Relaxed structures from a DFT study of the Σ5 (001) twist grain boundary in bcc Mo

They can include metastable forms and reference structures, such as a clean host or a free molecule. Learned potentials proposed many of the starting structures, and made any amorphous part.

One form of the boundary (Mo82), relaxed in r2SCAN:
82
Lattice="4.9818 -4.9818 -0.002 4.9818 4.9818 0 -1.979 1.979 26.1979" pbc="T T T"
Mo 4.481 -1.49 -0.003
Mo 8.471 0.495 0.008
Mo 5.477 1.495 0.002
Mo 2.491 2.491 0
Mo 5.479 -3.487 1.548
Mo 2.495 -2.491 1.562
Mo 6.476 -0.49 1.604
Mo 3.483 0.499 1.555
Mo 4.487 3.476 1.606
Mo 4.506 -1.497 3.138
Mo 1.476 -0.496 3.132
Mo 5.48 1.495 3.139
Mo 2.496 2.528 3.148
Mo 8.466 0.461 3.151
Mo 5.484 -3.487 4.603
Mo 2.597 -2.426 4.625
Mo 3.385 0.432 4.627
Mo 6.327 -0.346 4.823
Mo 4.637 3.335 4.82
Mo 8.533 0.253 6.16
Mo 2.435 2.738 6.159
Mo 4.565 -1.915 6.549
Mo 1.422 -0.077 6.549
Mo 4.237 0.936 6.94
Mo 6.733 2.052 6.938
Mo 6.134 -0.154 8.275
Mo 4.834 3.139 8.279
Mo 4.055 -3.884 8.474
Mo 2.993 -0.997 8.496
Mo 1.931 1.887 8.472
Mo 6.942 1.985 9.947
Mo 4.983 -1.975 9.961
Mo 1.003 -0.023 9.967
Mo 4.026 0.997 9.95
Mo 2.994 3.982 9.96
Mo 3.99 -3.986 11.536
Mo 5.99 -0.005 11.495
Mo 1.998 1.984 11.544
Mo 4.975 2.989 11.493
Mo 2.993 -1.002 11.551
Mo 4.986 -1.994 13.101
Mo 1.004 -0.007 13.107
Mo 3.99 0.992 13.099
Mo 6.975 1.991 13.09
Mo 2.994 3.979 13.096
Mo 4.986 2.986 14.646
Mo 3.004 -1.004 14.705
Mo 5.982 0 14.653
Mo 1.989 1.989 14.702
Mo 3.989 5.97 14.661
Mo 4.986 -1.997 16.237
Mo 1.037 -0.001 16.25
Mo 3.953 0.987 16.247
Mo 6.976 2.007 16.231
Mo 2.996 3.959 16.236
Mo 6.049 0.098 17.725
Mo 4.986 2.981 17.701
Mo 3.925 5.868 17.724
Mo 3.145 -1.154 17.918
Mo 1.845 2.138 17.922
Mo 1.246 -0.068 19.259
Mo 3.743 1.048 19.257
Mo 6.558 2.061 19.648
Mo 3.414 3.9 19.648
Mo 5.545 -0.754 20.038
Mo -0.554 1.731 20.037
Mo 3.342 -1.351 21.378
Mo 1.653 2.33 21.374
Mo 4.594 1.552 21.571
Mo 5.382 4.41 21.572
Mo 2.496 5.471 21.594
Mo 5.483 -0.543 23.049
Mo -0.486 1.523 23.046
Mo 2.499 0.489 23.058
Mo 6.504 2.48 23.065
Mo 3.473 3.482 23.059
Mo 3.492 -1.492 24.591
Mo 4.497 1.485 24.642
Mo 1.503 2.474 24.593
Mo 5.485 4.475 24.635
Mo 2.501 5.472 24.649
Mo -0.492 1.489 26.189

One form of the boundary (Mo164), relaxed in r2SCAN:
164
Lattice="4.9818 -4.9818 0.0005 9.9636 9.9636 0 0.0011 -0.0011 26.1951" pbc="T T T"
Mo 6.476 -2.99 0.774
Mo 3.489 -1.994 0.775
Mo 7.475 -0.003 0.779
Mo 4.479 0.989 0.795
Mo 11.45 1.997 0.805
Mo 8.476 2.986 0.803
Mo 5.488 3.986 0.773
Mo 12.451 4.985 0.773
Mo 9.457 5.979 0.782
Mo 10.466 8.974 0.805
Mo 6.475 1.992 2.342
Mo 3.511 2.973 2.344
Mo 7.471 4.982 2.336
Mo 8.47 7.972 2.348
Mo 4.476 -4.006 2.35
Mo 5.488 -0.974 2.357
Mo 2.493 0.001 2.388
Mo 9.46 0.995 2.404
Mo 10.468 3.988 2.398
Mo 11.438 6.993 2.352
Mo 6.429 -2.917 3.837
Mo 3.539 -2.061 3.835
Mo 7.466 0.002 3.865
Mo 5.523 3.994 3.883
Mo 12.463 4.981 3.868
Mo 9.423 5.968 3.888
Mo 4.42 0.887 4.023
Mo 11.403 2.004 3.973
Mo 8.525 2.976 3.976
Mo 10.53 9.08 4.027
Mo 6.407 2.028 5.396
Mo 3.703 2.957 5.404
Mo 7.474 4.982 5.381
Mo 11.249 7.008 5.405
Mo 8.541 7.939 5.393
Mo 4.149 -3.962 5.648
Mo 5.83 -1.017 5.658
Mo 9.218 0.692 5.691
Mo 10.71 4.287 5.686
Mo 3.059 -1.193 6.21
Mo 1.927 1.197 6.211
Mo 11.162 1.926 6.887
Mo 8.771 3.058 6.888
Mo 4.288 0.745 7.412
Mo 6.003 4.148 7.449
Mo 8.948 5.828 7.44
Mo 10.657 9.216 7.407
Mo 4.983 -2.491 7.717
Mo 7.941 -1.424 7.704
Mo 7.01 1.284 7.693
Mo 12.922 3.702 7.693
Mo 11.993 6.406 7.702
Mo 2.977 -1.44 9.122
Mo 9.081 0.565 9.07
Mo 2.005 1.438 9.124
Mo 10.852 4.418 9.075
Mo 5.969 -0.542 9.209
Mo 4.982 2.498 9.23
Mo 13.959 5.522 9.215
Mo 9.967 7.464 9.233
Mo 7.904 3.538 9.262
Mo 7.048 6.428 9.261
Mo 7.973 -1.495 10.749
Mo 0.996 -0.504 10.694
Mo 3.99 0.503 10.7
Mo 6.995 1.473 10.746
Mo 9.966 2.492 10.71
Mo 5.959 4.474 10.748
Mo 8.991 5.487 10.74
Mo 4.983 -2.494 10.762
Mo 12.938 3.509 10.753
Mo 11.957 6.473 10.755
Mo 2.987 -1.489 12.294
Mo 5.98 -0.508 12.315
Mo 8.976 0.501 12.293
Mo 1.999 1.485 12.292
Mo 4.986 2.487 12.325
Mo 7.971 3.487 12.323
Mo 10.954 4.478 12.303
Mo 13.951 5.487 12.324
Mo 6.975 6.475 12.323
Mo 9.962 7.474 12.319
Mo 4.986 -2.495 13.876
Mo 7.973 -1.496 13.872
Mo 0.997 -0.507 13.871
Mo 3.994 0.501 13.892
Mo 6.977 1.492 13.873
Mo 9.962 2.493 13.87
Mo 12.949 3.495 13.903
Mo 5.972 4.478 13.902
Mo 8.968 5.487 13.88
Mo 11.961 6.468 13.901
Mo 2.991 -1.494 15.44
Mo 8.989 0.505 15.448
Mo 2.01 1.47 15.442
Mo 7.953 3.506 15.449
Mo 6.975 6.474 15.446
Mo 9.965 7.473 15.433
Mo 5.957 -0.508 15.455
Mo 4.982 2.487 15.486
Mo 10.958 4.476 15.495
Mo 13.952 5.484 15.501
Mo 7.9 -1.449 16.934
Mo 7.044 1.441 16.933
Mo 4.981 -2.485 16.963
Mo 0.989 -0.543 16.98
Mo 9.966 2.481 16.966
Mo 8.979 5.521 16.986
Mo 4.096 0.561 17.12
Mo 12.943 3.541 17.071
Mo 5.867 4.414 17.125
Mo 11.971 6.419 17.073
Mo 2.955 -1.427 18.493
Mo 2.026 1.277 18.502
Mo 7.938 3.695 18.502
Mo 7.007 6.403 18.491
Mo 9.965 7.471 18.478
Mo 8.945 0.831 18.746
Mo 4.291 -4.237 18.789
Mo 6 -0.849 18.756
Mo 10.66 4.234 18.783
Mo 6.177 1.921 19.308
Mo 3.786 3.053 19.308
Mo 13.02 3.782 19.985
Mo 11.889 6.173 19.985
Mo 4.238 0.692 20.509
Mo 5.73 4.287 20.504
Mo 9.118 5.997 20.537
Mo 10.799 8.941 20.547
Mo 6.407 -2.96 20.802
Mo 3.699 -2.029 20.79
Mo 7.474 -0.003 20.814
Mo 11.245 2.022 20.791
Mo 8.541 2.951 20.8
Mo 4.418 -4.1 22.168
Mo 6.423 2.003 22.219
Mo 3.545 2.975 22.222
Mo 10.528 4.092 22.172
Mo 5.525 -0.989 22.307
Mo 2.485 -0.001 22.327
Mo 9.425 0.986 22.312
Mo 7.482 4.977 22.33
Mo 11.409 7.041 22.36
Mo 8.519 7.896 22.358
Mo 6.478 -2.992 23.847
Mo 3.51 -2.014 23.843
Mo 4.48 0.991 23.797
Mo 5.488 3.984 23.791
Mo 12.455 4.978 23.807
Mo 9.46 5.953 23.838
Mo 10.472 8.985 23.845
Mo 7.477 -0.003 23.86
Mo 11.437 2.006 23.851
Mo 8.473 2.987 23.853
Mo 4.482 -3.995 25.39
Mo 5.491 -0.999 25.413
Mo 2.497 -0.005 25.423
Mo 9.46 0.994 25.422
Mo 6.472 1.993 25.392
Mo 3.498 2.982 25.39
Mo 10.469 3.99 25.4
Mo 7.472 4.983 25.416
Mo 11.459 6.973 25.42
Mo 8.471 7.969 25.421

One form of the boundary (Mo88), relaxed in r2SCAN:
88
Lattice="4.9818 -4.9818 0.0004 4.9818 4.9818 -0.0016 0.9991 2.9922 28.3347" pbc="T T T"
Mo 6.97 -1.498 0.783
Mo 3.988 -0.495 0.78
Mo 0.998 0.493 0.78
Mo 7.971 1.494 0.79
Mo 4.979 2.494 0.78
Mo 4.983 -2.488 2.372
Mo 1.989 -1.495 2.377
Mo 8.972 -0.499 2.371
Mo 5.978 0.494 2.371
Mo 2.99 1.494 2.358
Mo 6.975 -1.492 3.918
Mo 3.986 -0.503 3.917
Mo 0.994 0.496 3.916
Mo 4.987 2.49 3.916
Mo 7.972 1.494 3.959
Mo 4.957 -2.507 5.533
Mo 8.955 -0.475 5.533
Mo 6.003 0.512 5.534
Mo 2.99 1.492 5.463
Mo 6.99 3.46 5.538
Mo 7.028 -1.345 6.978
Mo 3.935 -0.649 6.975
Mo 0.854 0.551 6.972
Mo 5.127 2.439 6.973
Mo 7.972 1.493 7.847
Mo 5.839 -2.547 8.771
Mo 2.046 -0.639 8.772
Mo 5.122 0.552 8.772
Mo 3.931 3.624 8.773
Mo 3.97 -1.52 10.208
Mo 6.989 -0.475 10.209
Mo 6.004 2.474 10.209
Mo 4.957 5.494 10.209
Mo 2.989 1.493 10.275
Mo 5.975 -2.493 11.828
Mo 4.985 0.497 11.829
Mo 7.971 1.493 11.784
Mo 3.985 3.49 11.829
Mo 6.975 4.479 11.829
Mo 3.994 -1.498 13.367
Mo 6.966 -0.498 13.368
Mo 2.989 1.493 13.394
Mo 5.98 2.498 13.367
Mo 4.979 5.47 13.368
Mo 7.971 1.493 14.941
Mo 5.98 -2.484 14.968
Mo 4.979 0.488 14.968
Mo 3.993 3.484 14.968
Mo 6.966 4.485 14.968
Mo 3.985 -1.492 16.507
Mo 6.974 -0.503 16.507
Mo 5.974 2.489 16.507
Mo 4.985 5.479 16.507
Mo 2.988 1.493 16.552
Mo 6.003 -2.507 18.126
Mo 4.955 0.512 18.127
Mo 7.97 1.494 18.061
Mo 3.97 3.462 18.126
Mo 6.99 4.506 18.127
Mo 7.029 -0.638 19.562
Mo 5.838 2.434 19.564
Mo 8.913 3.625 19.564
Mo 5.12 5.533 19.565
Mo 2.988 1.493 20.488
Mo 5.832 0.548 21.362
Mo 10.105 2.436 21.364
Mo 7.024 3.635 21.361
Mo 3.931 4.331 21.358
Mo 3.969 -0.474 22.798
Mo 4.956 2.474 22.802
Mo 2.004 3.461 22.802
Mo 6.002 5.494 22.802
Mo 7.969 1.494 22.872
Mo 5.973 0.496 24.419
Mo 2.988 1.493 24.377
Mo 9.965 2.491 24.419
Mo 6.974 3.489 24.418
Mo 3.984 4.479 24.417
Mo 7.969 1.493 25.978
Mo 4.981 2.493 25.964
Mo 1.987 3.485 25.964
Mo 8.97 4.481 25.959
Mo 5.976 5.475 25.964
Mo 2.988 1.492 27.546
Mo 5.98 0.493 27.556
Mo 9.961 2.493 27.556
Mo 6.971 3.482 27.556
Mo 3.989 4.484 27.553

One form of the boundary (Mo88), relaxed in r2SCAN:
88
Lattice="4.9818 -4.9818 -0.0004 4.9818 4.9818 0.0017 -0.9996 -2.9917 28.3348" pbc="T T T"
Mo 6.475 -2.984 0.78
Mo 3.485 -1.995 0.78
Mo 7.475 -0.003 0.78
Mo 4.483 0.996 0.79
Mo 5.484 3.988 0.783
Mo 4.482 -3.985 2.358
Mo 5.483 -0.996 2.377
Mo 2.489 -0.003 2.372
Mo 6.477 1.997 2.372
Mo 3.483 2.99 2.371
Mo 6.478 -2.987 3.916
Mo 3.487 -1.988 3.917
Mo 0.498 -0.999 3.918
Mo 7.468 0.001 3.916
Mo 4.483 0.997 3.96
Mo 4.483 -3.984 5.463
Mo 5.465 -0.97 5.537
Mo 2.515 0.016 5.533
Mo 6.452 1.978 5.533
Mo 3.499 2.966 5.533
Mo 6.618 -3.042 6.972
Mo 3.538 -1.843 6.974
Mo 0.445 -1.146 6.978
Mo 7.327 0.052 6.974
Mo 4.483 0.998 7.832
Mo 2.351 -3.042 8.772
Mo 5.427 -1.851 8.772
Mo 8.524 -1.133 8.773
Mo 1.633 0.056 8.771
Mo 7.498 -3.003 10.209
Mo 3.503 -0.97 10.208
Mo 6.45 0.017 10.209
Mo 5.465 2.966 10.209
Mo 4.484 -3.983 10.274
Mo 2.488 -2.988 11.829
Mo 5.48 -1.987 11.829
Mo 8.469 -0.998 11.829
Mo 1.498 0.002 11.828
Mo 4.484 0.998 11.785
Mo 4.484 -3.983 13.394
Mo 7.475 -2.979 13.368
Mo 0.507 -1.993 13.368
Mo 3.479 -0.992 13.368
Mo 6.474 -0.007 13.368
Mo 4.484 0.998 14.942
Mo 2.493 -2.979 14.968
Mo 5.489 -1.993 14.968
Mo 8.461 -0.993 14.968
Mo 1.493 -0.007 14.968
Mo 7.47 -2.988 16.507
Mo 0.498 -1.987 16.507
Mo 3.488 -0.998 16.507
Mo 6.48 0.002 16.507
Mo 4.484 -3.983 16.551
Mo 3.503 -5.952 18.126
Mo 2.517 -3.003 18.126
Mo 5.464 -2.015 18.128
Mo 1.469 0.017 18.126
Mo 4.484 0.997 18.061
Mo 7.334 -3.042 19.564
Mo 0.444 -1.853 19.562
Mo 3.541 -1.135 19.564
Mo 6.617 0.057 19.564
Mo 4.485 -3.984 20.503
Mo 1.64 -3.038 21.362
Mo 8.523 -1.839 21.358
Mo 5.429 -1.143 21.361
Mo 2.349 0.056 21.364
Mo 5.468 -5.952 22.802
Mo 2.516 -4.964 22.802
Mo 6.452 -3.002 22.802
Mo 3.503 -2.016 22.798
Mo 4.485 0.998 22.873
Mo 4.485 -3.983 24.376
Mo 1.499 -2.986 24.419
Mo 8.47 -1.987 24.417
Mo 5.48 -0.997 24.419
Mo 2.489 0.001 24.419
Mo 5.485 -5.975 25.964
Mo 2.491 -4.983 25.964
Mo 6.478 -2.983 25.964
Mo 3.484 -1.989 25.959
Mo 4.485 0.999 25.978
Mo 4.484 -3.982 27.546
Mo 3.483 -6.974 27.553
Mo 1.492 -2.983 27.556
Mo 5.483 -0.99 27.556
Mo 2.493 -0.002 27.556

One form of the boundary (Mo182), relaxed in r2SCAN:
182
Lattice="4.9818 4.9818 0.0015 -9.9636 9.9636 0.0013 -2.9947 0.9866 29.1154" pbc="T T T"
Mo -0.495 0.992 0.795
Mo 0.493 3.981 0.795
Mo -2.497 4.976 0.8
Mo -5.476 5.981 0.79
Mo 1.495 6.973 0.777
Mo -1.495 7.97 0.781
Mo -4.481 8.968 0.785
Mo -7.473 9.963 0.807
Mo -3.484 11.967 0.788
Mo -6.477 12.957 0.751
Mo 2.484 5.001 2.324
Mo -0.504 5.97 2.342
Mo -2.486 9.973 2.339
Mo -5.472 10.94 2.325
Mo 1.499 1.988 2.398
Mo -1.488 2.976 2.377
Mo -3.482 6.982 2.386
Mo -6.482 7.982 2.382
Mo 0.493 8.96 2.383
Mo -4.486 13.954 2.389
Mo -6.476 12.954 3.782
Mo 0.478 3.939 3.932
Mo -2.515 4.954 3.932
Mo -5.454 6.005 3.932
Mo 1.505 6.999 3.912
Mo -1.495 7.972 3.914
Mo -4.494 8.942 3.914
Mo -3.465 12.006 3.931
Mo -0.437 0.97 3.988
Mo -7.533 9.989 3.987
Mo -5.407 10.867 5.349
Mo 2.419 5.082 5.352
Mo -0.449 5.862 5.372
Mo -2.54 10.083 5.37
Mo -1.378 2.852 5.558
Mo -3.367 7.104 5.572
Mo -6.593 8.111 5.569
Mo 0.378 8.841 5.57
Mo -8.017 12.281 5.756
Mo -4.938 13.621 5.76
Mo -2.687 4.92 6.875
Mo -5.284 6.043 6.876
Mo 1.734 6.977 7.168
Mo -4.713 8.968 7.163
Mo 0.2 3.919 7.311
Mo -8.97 10.46 7.345
Mo -3.194 12.019 7.311
Mo 3.137 4.415 7.603
Mo -6.13 11.518 7.603
Mo -0.951 6.739 7.69
Mo -2.037 9.203 7.693
Mo -0.962 1.528 8.965
Mo -3.208 7.276 8.956
Mo 0.216 8.665 8.958
Mo -7.015 9.425 8.967
Mo -8.011 12.449 9.034
Mo -4.946 13.451 9.035
Mo -1.858 4.406 9.161
Mo 1.043 5.488 9.199
Mo -6.112 6.553 9.163
Mo -4.034 10.451 9.204
Mo -2.965 2.481 10.606
Mo 0.039 3.477 10.62
Mo -0.999 6.519 10.616
Mo -8.013 7.48 10.622
Mo -5.007 8.476 10.609
Mo -1.991 9.422 10.618
Mo -8.969 10.459 10.57
Mo -6.024 11.455 10.647
Mo -6.934 14.445 10.648
Mo -3.986 5.479 10.669
Mo -0.99 1.496 12.177
Mo -1.977 4.485 12.214
Mo 1.005 5.487 12.222
Mo -5.995 6.474 12.218
Mo -2.999 7.463 12.17
Mo 0.01 8.478 12.17
Mo -6.985 9.461 12.181
Mo -3.997 10.453 12.227
Mo -7.976 12.449 12.195
Mo -4.983 13.451 12.196
Mo -2.986 2.497 13.762
Mo 0.006 3.486 13.766
Mo -3.985 5.481 13.764
Mo -0.994 6.48 13.761
Mo -7.982 7.466 13.776
Mo -4.987 8.464 13.772
Mo -1.991 9.459 13.759
Mo -8.971 10.457 13.755
Mo -5.992 11.452 13.772
Mo -6.972 14.449 13.775
Mo -1.002 1.489 15.341
Mo -1.982 4.486 15.344
Mo -2.987 7.474 15.344
Mo 0.008 8.472 15.339
Mo -7.98 12.452 15.349
Mo 0.997 5.482 15.36
Mo -5.983 6.479 15.357
Mo -6.98 9.458 15.354
Mo -3.989 10.457 15.351
Mo -4.988 13.441 15.353
Mo -2.991 2.487 16.92
Mo 0.002 3.489 16.92
Mo -3.977 5.485 16.888
Mo -0.989 6.478 16.935
Mo -7.984 7.46 16.946
Mo -4.975 8.475 16.946
Mo -1.979 9.464 16.897
Mo -8.979 10.451 16.893
Mo -5.997 11.454 16.902
Mo -6.984 14.443 16.938
Mo -3.988 10.459 18.446
Mo -1.04 1.493 18.468
Mo -1.95 4.483 18.468
Mo 0.995 5.479 18.545
Mo -5.983 6.516 18.497
Mo -2.967 7.462 18.507
Mo 0.039 8.458 18.493
Mo -6.975 9.419 18.5
Mo -8.013 12.461 18.496
Mo -5.009 13.457 18.51
Mo -3.94 5.487 19.912
Mo -9.017 10.451 19.917
Mo -1.862 9.385 19.953
Mo -6.116 11.532 19.955
Mo -3.028 2.487 20.08
Mo 0.037 3.489 20.082
Mo -0.959 6.513 20.149
Mo -8.19 7.273 20.157
Mo -4.766 8.663 20.159
Mo -7.012 14.41 20.15
Mo -5.937 6.735 21.423
Mo -7.023 9.199 21.425
Mo -1.844 4.42 21.512
Mo -11.111 11.523 21.513
Mo -4.78 3.919 21.804
Mo 0.996 5.479 21.771
Mo -8.174 12.02 21.804
Mo -9.708 8.961 21.948
Mo -3.261 6.97 21.953
Mo -2.69 9.896 22.24
Mo -5.287 11.018 22.24
Mo -3.036 2.317 23.356
Mo 0.043 3.658 23.359
Mo -8.352 7.097 23.545
Mo -1.381 7.827 23.547
Mo -4.607 8.834 23.543
Mo -6.596 13.086 23.557
Mo -5.434 5.855 23.745
Mo -7.525 10.077 23.743
Mo -2.567 5.072 23.767
Mo -10.393 10.856 23.764
Mo -0.441 5.949 25.128
Mo -7.537 14.968 25.128
Mo -4.509 3.932 25.184
Mo -3.48 6.996 25.202
Mo -6.479 7.967 25.202
Mo -9.479 8.939 25.204
Mo -2.52 9.934 25.184
Mo -5.459 10.984 25.183
Mo -8.452 12 25.184
Mo -1.498 2.984 25.333
Mo -3.488 1.984 26.726
Mo -8.467 6.979 26.733
Mo -1.492 7.957 26.734
Mo -4.492 8.957 26.729
Mo -6.486 12.962 26.739
Mo -9.473 13.95 26.718
Mo -2.502 4.998 26.79
Mo -5.488 5.965 26.776
Mo -7.47 9.968 26.773
Mo -10.458 10.937 26.791
Mo -4.49 3.971 28.327
Mo -0.501 5.975 28.309
Mo -3.493 6.97 28.33
Mo -6.479 7.968 28.335
Mo -9.469 8.965 28.338
Mo -2.499 9.957 28.325
Mo -5.477 10.962 28.315
Mo -8.467 11.957 28.32
Mo -7.479 14.946 28.321
Mo -1.497 2.981 28.365

The boundary's supercell (Mo164), relaxed in r2SCAN:
164
Lattice="9.9636 0 0 0 9.9636 0 -1.9842 1.9842 26.1971" pbc="T T T"
Mo 8.472 0.495 0.009
Mo 5.478 1.495 0.001
Mo 2.491 2.491 0
Mo 9.468 3.487 -0.002
Mo 3.49 5.477 0.009
Mo 0.496 6.477 0.002
Mo 7.473 7.473 0
Mo 4.486 8.469 -0.001
Mo 0.497 1.495 1.549
Mo 5.478 6.477 1.548
Mo 3.484 0.501 1.554
Mo 7.476 2.493 1.562
Mo 4.488 3.478 1.605
Mo 1.495 4.491 1.605
Mo 8.465 5.483 1.554
Mo 2.494 7.475 1.562
Mo 9.47 8.46 1.605
Mo 6.477 9.473 1.605
Mo 5.479 1.497 3.136
Mo 2.495 2.528 3.149
Mo 9.487 3.485 3.136
Mo 6.456 4.487 3.132
Mo 0.498 6.479 3.137
Mo 7.477 7.51 3.149
Mo 4.505 8.467 3.137
Mo 1.474 9.469 3.133
Mo 8.464 0.461 3.152
Mo 3.482 5.443 3.152
Mo 3.386 0.43 4.626
Mo 0.501 1.496 4.604
Mo 7.577 2.559 4.625
Mo 8.368 5.412 4.626
Mo 5.484 6.477 4.604
Mo 2.595 7.54 4.625
Mo 4.638 3.334 4.818
Mo 1.337 4.639 4.825
Mo -0.346 8.317 4.818
Mo 6.319 9.621 4.825
Mo 2.433 2.737 6.156
Mo 3.547 5.234 6.155
Mo 7.414 7.719 6.156
Mo 8.527 10.216 6.157
Mo 6.402 4.9 6.547
Mo 1.419 9.882 6.548
Mo -0.422 3.062 6.55
Mo 4.562 8.042 6.552
Mo 4.236 0.935 6.943
Mo 6.732 2.049 6.943
Mo 9.218 5.915 6.943
Mo 1.751 7.029 6.942
Mo 4.833 3.14 8.28
Mo 1.157 4.82 8.274
Mo -0.148 8.12 8.281
Mo 6.138 9.803 8.274
Mo 9.04 1.097 8.473
Mo 1.929 1.888 8.472
Mo 7.977 3.985 8.495
Mo 4.058 6.078 8.473
Mo 6.911 6.87 8.473
Mo 2.996 8.967 8.494
Mo 4.027 0.997 9.95
Mo 6.942 1.984 9.947
Mo 9.009 5.979 9.95
Mo 1.96 6.965 9.947
Mo 0.002 3.006 9.962
Mo 2.996 3.981 9.963
Mo 5.986 4.958 9.967
Mo 4.984 7.988 9.962
Mo 7.978 8.963 9.962
Mo 1.004 9.939 9.966
Mo 8.974 0.996 11.537
Mo 2 1.985 11.545
Mo 4.977 2.989 11.493
Mo 1.008 4.978 11.494
Mo 3.992 5.978 11.537
Mo 6.981 6.967 11.545
Mo -0.005 7.971 11.493
Mo 2.994 8.962 11.55
Mo 5.99 9.96 11.493
Mo 7.976 3.98 11.55
Mo 3.99 0.992 13.099
Mo 6.976 1.991 13.09
Mo 0.004 2.987 13.1
Mo 2.993 3.979 13.097
Mo 5.986 4.975 13.108
Mo -0.992 5.974 13.099
Mo 1.994 6.973 13.089
Mo 4.986 7.969 13.1
Mo 7.975 8.961 13.097
Mo 1.004 9.957 13.108
Mo 4.985 2.986 14.647
Mo 0.003 7.968 14.647
Mo 1.989 1.988 14.704
Mo 7.985 3.977 14.704
Mo 0.998 4.981 14.652
Mo 3.987 5.97 14.66
Mo 6.971 6.97 14.704
Mo 3.003 8.958 14.704
Mo 5.98 9.963 14.652
Mo -0.995 10.952 14.66
Mo 6.975 2.009 16.231
Mo 0.002 2.985 16.235
Mo 2.996 3.96 16.236
Mo -1.03 5.969 16.247
Mo 1.993 6.99 16.231
Mo 4.983 7.967 16.234
Mo 7.977 8.942 16.235
Mo 3.952 10.951 16.247
Mo 6.019 4.982 16.251
Mo 1.038 9.964 16.251
Mo 4.984 2.981 17.703
Mo 1.068 5.078 17.724
Mo 3.921 5.869 17.724
Mo 0.002 7.963 17.703
Mo 6.05 10.06 17.725
Mo -1.06 10.851 17.724
Mo 1.842 2.145 17.923
Mo 8.127 3.828 17.917
Mo 6.823 7.127 17.923
Mo 3.147 8.808 17.917
Mo 6.228 4.919 19.255
Mo -1.239 6.032 19.254
Mo 1.247 9.899 19.254
Mo 3.743 11.013 19.254
Mo 6.561 2.066 19.649
Mo 3.417 3.906 19.646
Mo 8.401 8.886 19.647
Mo 1.577 7.048 19.651
Mo -0.548 1.732 20.04
Mo 0.565 4.229 20.041
Mo 4.432 6.714 20.042
Mo 5.547 9.211 20.042
Mo 1.661 2.327 21.372
Mo 8.325 3.631 21.379
Mo 6.643 7.309 21.372
Mo 3.342 8.614 21.379
Mo 5.384 4.408 21.572
Mo 2.496 5.47 21.593
Mo -0.389 6.536 21.571
Mo 0.403 9.389 21.572
Mo 7.478 10.451 21.593
Mo 4.593 11.517 21.571
Mo 0.502 4.438 23.048
Mo 4.497 6.505 23.045
Mo 5.484 9.42 23.048
Mo -0.485 11.487 23.045
Mo 6.505 2.479 23.065
Mo 3.475 3.481 23.06
Mo 7.482 5.469 23.06
Mo 1.523 7.461 23.065
Mo -1.507 8.463 23.061
Mo 2.5 10.451 23.061
Mo 1.503 2.475 24.592
Mo -1.49 3.488 24.592
Mo 5.485 4.473 24.635
Mo 2.501 5.47 24.649
Mo -0.486 6.465 24.644
Mo 6.485 7.457 24.592
Mo 3.492 8.47 24.592
Mo 0.503 9.455 24.636
Mo 7.483 10.452 24.649
Mo 4.496 11.447 24.644
Mo 4.49 6.471 26.188
Mo -0.492 11.453 26.188
